Relaxed structures from a DFT study of MoCp adsorbed on Mo(110) precovered with 10.7 O per nm²

They can include metastable forms and reference structures, such as a clean host or a free molecule. Learned potentials proposed many of the starting structures, and made any amorphous part.

A slab (C5H5Mo65O12), relaxed in rev-vdW-DF2 with the first 32 atoms held:
87
Lattice="10.9074 0 0 -3.6358 10.2836 0 0 0 25" pbc="T T F"
Mo 0 0 6
Mo 2.727 0 6
Mo 5.454 0 6
Mo 8.181 0 6
Mo -0.909 2.571 6
Mo 1.818 2.571 6
Mo 4.545 2.571 6
Mo 7.272 2.571 6
Mo -1.818 5.142 6
Mo 0.909 5.142 6
Mo 3.636 5.142 6
Mo 6.363 5.142 6
Mo -2.727 7.713 6
Mo 0 7.713 6
Mo 2.727 7.713 6
Mo 5.454 7.713 6
Mo 0.909 1.285 8.226
Mo 3.636 1.285 8.226
Mo 6.363 1.285 8.226
Mo 9.089 1.285 8.226
Mo 0 3.856 8.226
Mo 2.727 3.856 8.226
Mo 5.454 3.856 8.226
Mo 8.181 3.856 8.226
Mo -0.909 6.427 8.226
Mo 1.818 6.427 8.226
Mo 4.545 6.427 8.226
Mo 7.272 6.427 8.226
Mo -1.818 8.998 8.226
Mo 0.909 8.998 8.226
Mo 3.636 8.998 8.226
Mo 6.363 8.998 8.226
Mo 7.332 2.574 10.425
Mo 3.645 5.131 10.444
Mo -0.04 7.714 10.428
Mo -0.836 2.578 10.458
Mo 1.884 2.571 10.479
Mo 4.605 2.562 10.465
Mo 6.377 5.146 10.487
Mo -1.802 5.152 10.455
Mo 0.934 5.15 10.466
Mo 2.696 7.71 10.502
Mo 5.424 7.712 10.5
Mo 8.112 7.714 10.457
Mo -3.582 10.275 10.454
Mo -0.885 10.267 10.463
Mo 1.852 10.253 10.477
Mo 4.601 10.262 10.503
Mo 6.762 1.279 12.629
Mo 8.253 3.752 12.649
Mo -1.012 6.432 12.558
Mo 1.336 1.301 12.697
Mo 4.051 1.294 12.693
Mo 9.554 1.288 12.692
Mo 2.865 3.798 12.728
Mo 5.578 3.795 12.724
Mo 4.472 6.29 12.681
Mo 1.717 6.361 12.671
Mo -2.153 8.9 12.696
Mo 0.588 8.94 12.661
Mo 0.126 3.819 12.76
Mo 7.269 6.283 12.773
Mo 6.031 8.897 12.808
Mo 3.267 8.95 12.862
O 8.175 0.166 13.718
O -3.586 10.196 13.701
O -0.858 10.184 13.67
O 1.864 10.2 13.709
O 6.915 2.847 13.908
O 4.204 2.866 13.94
O 3.01 5.486 13.905
O 5.846 5.461 13.927
O 4.647 7.916 13.881
O 1.464 2.893 13.953
O 9.586 2.961 14.046
O 0.27 5.625 14.001
Mo -1.504 4.922 14.706
H 7.311 6.956 15.722
H 6.721 4.336 15.996
C 7.988 6.186 16.085
C 7.66 4.807 16.273
C -1.574 6.38 16.521
H -1.02 7.316 16.484
C 8.798 4.163 16.837
H 8.882 3.098 17.042
C -1.074 5.126 16.998
H -0.07 4.936 17.37

A slab (C5H5Mo65O12), relaxed in rev-vdW-DF2 with the first 32 atoms held:
87
Lattice="10.9074 0 0 -3.6358 10.2836 0 0 0 25" pbc="T T F"
Mo 0 0 6
Mo 2.727 0 6
Mo 5.454 0 6
Mo 8.181 0 6
Mo -0.909 2.571 6
Mo 1.818 2.571 6
Mo 4.545 2.571 6
Mo 7.272 2.571 6
Mo -1.818 5.142 6
Mo 0.909 5.142 6
Mo 3.636 5.142 6
Mo 6.363 5.142 6
Mo -2.727 7.713 6
Mo 0 7.713 6
Mo 2.727 7.713 6
Mo 5.454 7.713 6
Mo 0.909 1.285 8.226
Mo 3.636 1.285 8.226
Mo 6.363 1.285 8.226
Mo 9.089 1.285 8.226
Mo 0 3.856 8.226
Mo 2.727 3.856 8.226
Mo 5.454 3.856 8.226
Mo 8.181 3.856 8.226
Mo -0.909 6.427 8.226
Mo 1.818 6.427 8.226
Mo 4.545 6.427 8.226
Mo 7.272 6.427 8.226
Mo -1.818 8.998 8.226
Mo 0.909 8.998 8.226
Mo 3.636 8.998 8.226
Mo 6.363 8.998 8.226
Mo 8.213 0 10.413
Mo 0.914 5.119 10.449
Mo 1.837 10.262 10.437
Mo 1.853 2.544 10.496
Mo 4.579 2.538 10.466
Mo -0.903 2.553 10.473
Mo 7.27 2.561 10.475
Mo -1.813 5.13 10.478
Mo 3.657 5.128 10.47
Mo 6.375 5.127 10.473
Mo -2.71 7.696 10.483
Mo 0.034 7.689 10.497
Mo 2.742 7.699 10.456
Mo 5.488 7.693 10.453
Mo -3.604 10.264 10.474
Mo -0.867 10.253 10.489
Mo 3.7 9.086 12.513
Mo 9.211 1.302 12.635
Mo 2.791 3.708 12.635
Mo 3.815 1.099 12.718
Mo 1.002 1.185 12.736
Mo 6.452 1.25 12.676
Mo 0.086 3.781 12.699
Mo 8.252 3.847 12.726
Mo -0.839 6.335 12.719
Mo 7.346 6.416 12.742
Mo 4.606 6.451 12.678
Mo -1.736 8.917 12.729
Mo 6.403 9.003 12.742
Mo 5.483 3.88 12.755
Mo 1.913 6.299 12.756
Mo 1.039 8.821 12.805
O 2.376 0.278 13.899
O 10.431 0.36 13.907
O 4.121 2.817 13.851
O 6.847 2.814 13.866
O 1.423 2.854 13.875
O 9.56 2.876 13.884
O 0.496 5.385 13.9
O 5.859 5.517 13.914
O 8.644 5.465 13.932
O -0.424 7.978 13.925
O 7.713 8.06 13.925
O 4.837 8.155 13.968
Mo 2.954 7.777 14.63
H 2.291 4.997 15.834
H 0.301 6.816 15.876
C 2.388 6.038 16.131
C 1.33 6.991 16.174
H 4.57 6.229 16.639
C 3.581 6.68 16.588
C 1.863 8.223 16.64
H 1.306 9.149 16.763
C 3.256 8.031 16.91
H 3.953 8.792 17.255

A slab (C5H5Mo65O12), relaxed in rev-vdW-DF2 with the first 32 atoms held:
87
Lattice="10.9074 0 0 -3.6358 10.2836 0 0 0 25" pbc="T T F"
Mo 0 0 6
Mo 2.727 0 6
Mo 5.454 0 6
Mo 8.181 0 6
Mo -0.909 2.571 6
Mo 1.818 2.571 6
Mo 4.545 2.571 6
Mo 7.272 2.571 6
Mo -1.818 5.142 6
Mo 0.909 5.142 6
Mo 3.636 5.142 6
Mo 6.363 5.142 6
Mo -2.727 7.713 6
Mo 0 7.713 6
Mo 2.727 7.713 6
Mo 5.454 7.713 6
Mo 0.909 1.285 8.226
Mo 3.636 1.285 8.226
Mo 6.363 1.285 8.226
Mo 9.089 1.285 8.226
Mo 0 3.856 8.226
Mo 2.727 3.856 8.226
Mo 5.454 3.856 8.226
Mo 8.181 3.856 8.226
Mo -0.909 6.427 8.226
Mo 1.818 6.427 8.226
Mo 4.545 6.427 8.226
Mo 7.272 6.427 8.226
Mo -1.818 8.998 8.226
Mo 0.909 8.998 8.226
Mo 3.636 8.998 8.226
Mo 6.363 8.998 8.226
Mo 2.737 0.007 10.445
Mo 4.561 2.569 10.416
Mo 0.024 7.711 10.438
Mo 1.837 10.262 10.446
Mo -0.877 2.538 10.496
Mo 7.279 2.537 10.46
Mo 1.837 2.564 10.481
Mo -1.789 5.111 10.478
Mo 0.952 5.122 10.464
Mo 3.644 5.14 10.459
Mo 6.383 5.132 10.505
Mo 2.751 7.698 10.461
Mo 5.477 7.694 10.499
Mo 8.181 7.692 10.469
Mo -3.602 10.266 10.496
Mo 4.574 10.264 10.488
Mo 0.96 8.971 12.548
Mo 3.738 1.22 12.637
Mo -0.845 6.41 12.552
Mo 1.026 1.204 12.746
Mo 9.193 1.184 12.734
Mo 6.385 1.305 12.66
Mo 8.213 3.749 12.667
Mo 2.87 3.778 12.686
Mo 5.505 3.837 12.656
Mo 1.873 6.419 12.716
Mo 4.616 6.402 12.723
Mo -1.737 8.85 12.702
Mo 6.451 8.909 12.734
Mo 0.04 3.828 12.831
Mo 3.662 9.012 12.758
Mo 7.438 6.295 12.86
O 2.551 0.152 13.848
O 10.508 0.286 13.912
O 7.672 0.374 13.896
O 1.46 2.85 13.89
O 6.778 2.899 13.876
O 3.174 5.446 13.872
O 5.909 5.418 13.91
O 5.001 8.05 13.915
O 2.162 8.124 13.875
O 0.374 5.615 14
O 7.784 7.993 13.951
O 9.465 2.925 14.061
Mo -1.338 4.849 14.771
H 7.004 6.338 15.771
C 7.906 5.859 16.135
H -1.53 7.548 16.199
H 7.265 3.726 16.368
C -1.751 6.501 16.392
C 8.03 4.488 16.499
C -0.859 5.526 16.928
C 9.355 4.279 16.992
H 0.184 5.691 17.191
H -1.133 3.329 17.319

A slab (C5H5Mo65O12), relaxed in rev-vdW-DF2 with the first 32 atoms held:
87
Lattice="10.9074 0 0 -3.6358 10.2836 0 0 0 25" pbc="T T F"
Mo 0 0 6
Mo 2.727 0 6
Mo 5.454 0 6
Mo 8.181 0 6
Mo -0.909 2.571 6
Mo 1.818 2.571 6
Mo 4.545 2.571 6
Mo 7.272 2.571 6
Mo -1.818 5.142 6
Mo 0.909 5.142 6
Mo 3.636 5.142 6
Mo 6.363 5.142 6
Mo -2.727 7.713 6
Mo 0 7.713 6
Mo 2.727 7.713 6
Mo 5.454 7.713 6
Mo 0.909 1.285 8.226
Mo 3.636 1.285 8.226
Mo 6.363 1.285 8.226
Mo 9.089 1.285 8.226
Mo 0 3.856 8.226
Mo 2.727 3.856 8.226
Mo 5.454 3.856 8.226
Mo 8.181 3.856 8.226
Mo -0.909 6.427 8.226
Mo 1.818 6.427 8.226
Mo 4.545 6.427 8.226
Mo 7.272 6.427 8.226
Mo -1.818 8.998 8.226
Mo 0.909 8.998 8.226
Mo 3.636 8.998 8.226
Mo 6.363 8.998 8.226
Mo 0.026 7.719 10.427
Mo -0.879 2.543 10.473
Mo 1.857 2.546 10.485
Mo 7.272 2.547 10.451
Mo 4.555 2.565 10.458
Mo -1.807 5.118 10.453
Mo 0.955 5.112 10.451
Mo 3.658 5.131 10.485
Mo 6.406 5.125 10.505
Mo 2.755 7.693 10.46
Mo 5.475 7.69 10.499
Mo 8.184 7.695 10.471
Mo -3.593 10.255 10.484
Mo -0.907 10.277 10.454
Mo 1.828 10.265 10.454
Mo 4.574 10.26 10.476
Mo -0.822 6.435 12.501
Mo 0.961 8.97 12.547
Mo 9.169 1.158 12.637
Mo 6.446 1.259 12.629
Mo 3.744 1.232 12.723
Mo 0.111 3.833 12.669
Mo 2.853 3.829 12.738
Mo 5.545 3.813 12.71
Mo 1.867 6.406 12.731
Mo 4.63 6.379 12.736
Mo -1.741 8.891 12.742
Mo 6.433 8.873 12.714
Mo 3.648 8.973 12.749
Mo 0.966 1.267 12.766
Mo 8.305 3.762 12.76
Mo 7.44 6.296 12.887
O 2.432 0.21 13.883
O 10.464 0.326 13.876
O 7.714 0.351 13.869
O 4.157 2.827 13.913
O 6.873 2.827 13.863
O 1.378 2.908 13.898
O 5.935 5.426 13.943
O 3.166 5.48 13.921
O 4.984 8.037 13.912
O 2.152 8.11 13.878
O 0.333 5.527 13.956
O 7.754 8.001 13.954
Mo -1.526 5.108 14.636
H 8.648 2.359 15.861
H 6.705 4.229 15.883
C 8.768 3.398 16.157
C 7.736 4.379 16.185
C -0.93 4.014 16.609
C 8.301 5.604 16.64
H 0.045 3.537 16.672
H 7.772 6.55 16.734
C -1.223 5.376 16.92
H -0.506 6.121 17.259

A slab (C5H5Mo65O12), relaxed in rev-vdW-DF2 with the first 32 atoms held:
87
Lattice="10.9074 0 0 -3.6358 10.2836 0 0 0 25" pbc="T T F"
Mo 0 0 6
Mo 2.727 0 6
Mo 5.454 0 6
Mo 8.181 0 6
Mo -0.909 2.571 6
Mo 1.818 2.571 6
Mo 4.545 2.571 6
Mo 7.272 2.571 6
Mo -1.818 5.142 6
Mo 0.909 5.142 6
Mo 3.636 5.142 6
Mo 6.363 5.142 6
Mo -2.727 7.713 6
Mo 0 7.713 6
Mo 2.727 7.713 6
Mo 5.454 7.713 6
Mo 0.909 1.285 8.226
Mo 3.636 1.285 8.226
Mo 6.363 1.285 8.226
Mo 9.089 1.285 8.226
Mo 0 3.856 8.226
Mo 2.727 3.856 8.226
Mo 5.454 3.856 8.226
Mo 8.181 3.856 8.226
Mo -0.909 6.427 8.226
Mo 1.818 6.427 8.226
Mo 4.545 6.427 8.226
Mo 7.272 6.427 8.226
Mo -1.818 8.998 8.226
Mo 0.909 8.998 8.226
Mo 3.636 8.998 8.226
Mo 6.363 8.998 8.226
Mo 8.168 7.702 10.433
Mo -3.609 10.247 10.446
Mo 2.705 0.009 10.464
Mo -0.869 2.536 10.497
Mo 7.294 2.535 10.458
Mo 1.837 2.573 10.472
Mo 4.55 2.571 10.459
Mo -1.793 5.141 10.48
Mo 0.932 5.144 10.454
Mo 3.635 5.146 10.469
Mo 6.385 5.131 10.486
Mo 0.007 7.733 10.456
Mo 2.746 7.694 10.46
Mo 5.453 7.678 10.463
Mo 1.812 10.27 10.477
Mo 4.59 10.257 10.496
Mo 6.489 1.261 12.634
Mo 8.21 3.701 12.645
Mo -0.951 6.509 12.563
Mo 6.396 8.73 12.639
Mo 0.921 9.019 12.578
Mo 9.331 1.087 12.748
Mo 1.079 1.433 12.694
Mo 5.521 3.817 12.712
Mo 2.823 3.88 12.709
Mo 4.574 6.35 12.719
Mo 1.808 6.452 12.749
Mo -1.869 9.007 12.684
Mo 3.815 1.321 12.779
Mo 0.03 3.94 12.799
Mo 7.357 6.244 12.792
Mo 3.646 8.981 12.755
O -3.534 10.218 13.719
O -0.461 9.985 13.818
O 7.77 0.335 13.878
O 6.82 2.836 13.879
O 4.131 2.896 13.939
O 1.396 2.969 13.926
O 5.912 5.436 13.935
O 3.116 5.527 13.934
O 5.002 8.004 13.914
O 2.158 8.149 13.894
O 9.512 2.919 14.016
O 0.267 5.677 14.017
Mo -1.474 4.893 14.728
H 7.257 6.929 15.637
H 6.725 4.306 15.988
C 7.952 6.186 16.021
C 7.651 4.807 16.257
H -1.088 7.374 16.407
C -1.622 6.428 16.47
C 8.796 4.207 16.852
C -1.099 5.202 16.99
H 8.9 3.154 17.104
H -0.096 5.051 17.381

A slab (Mo64O12), relaxed in rev-vdW-DF2 with the first 32 atoms held:
76
Lattice="10.9074 0 0 -3.6358 10.2836 0 0 0 25" pbc="T T F"
Mo 0 0 6
Mo 2.727 0 6
Mo 5.454 0 6
Mo 8.181 0 6
Mo -0.909 2.571 6
Mo 1.818 2.571 6
Mo 4.545 2.571 6
Mo 7.272 2.571 6
Mo -1.818 5.142 6
Mo 0.909 5.142 6
Mo 3.636 5.142 6
Mo 6.363 5.142 6
Mo -2.727 7.713 6
Mo 0 7.713 6
Mo 2.727 7.713 6
Mo 5.454 7.713 6
Mo 0.909 1.285 8.226
Mo 3.636 1.285 8.226
Mo 6.363 1.285 8.226
Mo 9.089 1.285 8.226
Mo 0 3.856 8.226
Mo 2.727 3.856 8.226
Mo 5.454 3.856 8.226
Mo 8.181 3.856 8.226
Mo -0.909 6.427 8.226
Mo 1.818 6.427 8.226
Mo 4.545 6.427 8.226
Mo 7.272 6.427 8.226
Mo -1.818 8.998 8.226
Mo 0.909 8.998 8.226
Mo 3.636 8.998 8.226
Mo 6.363 8.998 8.226
Mo 2.736 0.003 10.447
Mo -1.796 5.117 10.449
Mo -2.717 7.699 10.435
Mo -0.857 2.534 10.455
Mo 1.852 2.551 10.496
Mo 4.559 2.568 10.457
Mo 7.296 2.564 10.479
Mo 0.937 5.112 10.484
Mo 3.647 5.135 10.491
Mo 6.382 5.125 10.463
Mo 0.016 7.704 10.469
Mo 2.754 7.691 10.472
Mo 5.477 7.691 10.493
Mo -3.587 10.249 10.49
Mo 1.842 10.274 10.457
Mo 4.587 10.255 10.489
Mo -0.87 6.385 12.568
Mo 0.973 8.985 12.571
Mo 3.77 1.243 12.709
Mo 9.206 1.176 12.655
Mo 6.457 1.251 12.66
Mo 8.29 3.709 12.655
Mo 0.029 3.833 12.689
Mo 2.849 3.841 12.73
Mo 5.536 3.806 12.723
Mo 7.385 6.291 12.687
Mo 4.627 6.362 12.737
Mo 6.465 8.839 12.732
Mo -1.715 8.941 12.713
Mo 3.676 8.972 12.749
Mo 0.976 1.286 12.779
Mo 1.842 6.434 12.753
O 2.455 0.217 13.874
O 7.747 0.349 13.867
O 10.491 0.271 13.861
O 4.159 2.842 13.909
O 1.351 2.927 13.886
O 6.936 2.862 13.858
O 6.004 5.417 13.898
O 0.351 5.506 13.852
O 3.167 5.499 13.915
O 7.909 7.872 13.875
O 5.015 8.021 13.908
O 2.175 8.132 13.89
